Relaxed structures: Fm-3m Cu(100) on P63/mmc MnAs(10-10)

10 cells of Cu(100) on 3 of MnAs(10-10), with [01-3] along [0001]; the film is strained by +0.8% and −0.7% in the plane and +0.0% along its normal. The learned potential PET-MAD placed the film on the substrate, for up to three pairs of terminations. DFT then relaxed up to 6 Å on each side of the interface, with the rest of the substrate held and the rest of the film rigid, and the same atoms of each slab alone.

The interface (As24Cu70Mn24), relaxed in r2SCAN+rVV10:
118
Lattice="0 5.6858 0 -11.208 0 0 0 0 38.4" pbc="T T F"
As -7.472 1.421 7.185
As -3.736 1.421 7.185
As 0 1.421 7.185
Mn -9.34 0 8.264
Mn -5.604 0 8.264
Mn -1.868 0 8.264
Mn -9.34 2.843 8.264
Mn -5.604 2.843 8.264
Mn -1.868 2.843 8.264
As -7.472 4.264 9.342
As -3.736 4.264 9.342
As 0 4.264 9.342
As -9.34 1.421 10.421
As -5.604 1.421 10.421
As -1.868 1.421 10.421
Mn -7.472 0 11.499
Mn -3.736 0 11.499
Mn 0 0 11.499
Mn -7.472 2.843 11.499
Mn -3.736 2.843 11.499
Mn 0 2.843 11.499
As -9.34 4.264 12.578
As -5.604 4.264 12.578
As -1.868 4.264 12.578
As -7.472 1.421 13.656
As -3.736 1.421 13.656
As 0 1.421 13.656
Mn -5.612 0.011 14.714
Mn -1.86 2.833 14.714
Mn -5.633 2.855 14.721
Mn -1.838 5.674 14.721
Mn -9.361 0.001 14.762
Mn -9.319 2.842 14.763
As -3.736 4.265 15.707
As -0.004 4.207 15.819
As -7.468 4.322 15.819
As -5.616 1.427 16.876
As -1.856 1.416 16.876
As -9.34 1.421 16.951
Mn -3.724 0.035 17.801
Mn -3.748 2.809 17.801
Mn -7.422 2.884 17.934
Mn -0.05 5.644 17.934
Mn -7.443 0.116 18.135
Mn -0.03 2.726 18.135
As -2 4.201 18.803
As -9.34 4.264 18.755
As -5.472 4.328 18.804
Cu -5.389 0.722 20.389
Cu -11.082 0.986 20.45
Cu -7.6 1.855 20.45
Cu -2.085 2.119 20.389
Cu -4.385 3.045 20.536
Cu -3.09 5.481 20.536
Cu -9.795 3.046 20.68
Cu -6.748 4.208 20.697
Cu -0.727 4.318 20.697
Cu -8.887 5.481 20.68
Cu -1.483 0.344 22.332
Cu -3.738 1.42 22.268
Cu -5.992 2.497 22.332
Cu -2.615 3.712 22.311
Cu -4.861 4.814 22.311
Cu -7.104 0.287 22.359
Cu -9.342 1.421 22.408
Cu -0.372 2.553 22.36
Cu -8.232 3.664 22.45
Cu -10.451 4.863 22.45
Cu -5.405 0.845 24.12
Cu -2.071 1.996 24.119
Cu -4.293 3.119 24.106
Cu -6.517 4.257 24.13
Cu -0.959 4.269 24.13
Cu -3.183 5.407 24.106
Cu -11.04 0.861 24.164
Cu -7.644 1.98 24.164
Cu -9.915 3.12 24.165
Cu -8.769 5.406 24.165
Cu -7.1 0.283 25.916
Cu -1.496 0.283 25.916
Cu -9.342 1.421 25.916
Cu -3.738 1.421 25.916
Cu -5.979 2.558 25.916
Cu -0.375 2.558 25.916
Cu -8.221 3.695 25.916
Cu -2.617 3.695 25.916
Cu -10.463 4.832 25.916
Cu -4.858 4.832 25.916
Cu -11.023 0.852 27.669
Cu -5.419 0.852 27.669
Cu -7.661 1.989 27.669
Cu -2.057 1.989 27.669
Cu -9.902 3.127 27.669
Cu -4.298 3.127 27.669
Cu -6.54 4.264 27.669
Cu -0.936 4.264 27.669
Cu -8.782 5.401 27.669
Cu -3.178 5.401 27.669
Cu -7.102 0.281 29.447
Cu -1.498 0.281 29.447
Cu -9.344 1.418 29.447
Cu -3.74 1.418 29.447
Cu -5.981 2.555 29.447
Cu -0.377 2.555 29.447
Cu -8.223 3.693 29.447
Cu -2.619 3.693 29.447
Cu -10.464 4.83 29.447
Cu -4.861 4.83 29.447
Cu -11.024 0.849 31.164
Cu -5.42 0.849 31.164
Cu -7.662 1.986 31.164
Cu -2.058 1.986 31.164
Cu -9.904 3.123 31.164
Cu -4.3 3.123 31.164
Cu -6.541 4.26 31.164
Cu -0.937 4.26 31.164
Cu -8.783 5.397 31.164
Cu -3.179 5.397 31.164

The strained slab of Fm-3m Cu(100) alone (Cu70), relaxed in r2SCAN+rVV10:
70
Lattice="0 5.6858 0 -11.208 0 0 0 0 24" pbc="T T F"
Cu -5.414 0.85 6.722
Cu -11.018 0.85 6.721
Cu -7.655 1.987 6.722
Cu -2.052 1.986 6.722
Cu -9.896 3.124 6.721
Cu -4.293 3.123 6.722
Cu -6.534 4.261 6.722
Cu -0.931 4.261 6.721
Cu -8.775 5.398 6.721
Cu -3.173 5.397 6.722
Cu -7.095 0.281 8.448
Cu -1.49 0.281 8.447
Cu -9.336 1.418 8.447
Cu -3.732 1.418 8.448
Cu -5.974 2.556 8.448
Cu -0.37 2.556 8.447
Cu -8.216 3.693 8.448
Cu -2.612 3.693 8.448
Cu -10.457 4.83 8.447
Cu -4.853 4.83 8.449
Cu -11.017 0.851 10.226
Cu -5.413 0.851 10.227
Cu -7.655 1.988 10.227
Cu -2.05 1.988 10.226
Cu -9.897 3.125 10.226
Cu -4.292 3.125 10.227
Cu -6.534 4.262 10.227
Cu -0.93 4.262 10.226
Cu -8.776 5.399 10.227
Cu -3.171 5.399 10.227
Cu -7.094 0.282 12.002
Cu -1.49 0.282 12.002
Cu -9.335 1.419 12.002
Cu -3.732 1.419 12.002
Cu -5.973 2.556 12.002
Cu -0.369 2.556 12.002
Cu -8.215 3.694 12.002
Cu -2.611 3.694 12.002
Cu -10.456 4.831 12.002
Cu -4.852 4.831 12.002
Cu -11.017 0.851 13.755
Cu -5.413 0.851 13.755
Cu -7.655 1.988 13.755
Cu -2.051 1.988 13.755
Cu -9.896 3.125 13.755
Cu -4.292 3.125 13.755
Cu -6.534 4.263 13.755
Cu -0.93 4.263 13.755
Cu -8.776 5.4 13.755
Cu -3.172 5.4 13.755
Cu -7.096 0.28 15.533
Cu -1.492 0.28 15.533
Cu -9.338 1.417 15.533
Cu -3.734 1.417 15.533
Cu -5.975 2.554 15.533
Cu -0.371 2.554 15.533
Cu -8.217 3.692 15.533
Cu -2.613 3.692 15.533
Cu -10.458 4.829 15.533
Cu -4.854 4.829 15.533
Cu -11.018 0.848 17.25
Cu -5.414 0.848 17.25
Cu -7.656 1.985 17.25
Cu -2.052 1.985 17.25
Cu -9.898 3.122 17.25
Cu -4.294 3.122 17.25
Cu -6.535 4.259 17.25
Cu -0.931 4.259 17.25
Cu -8.777 5.396 17.25
Cu -3.173 5.396 17.25
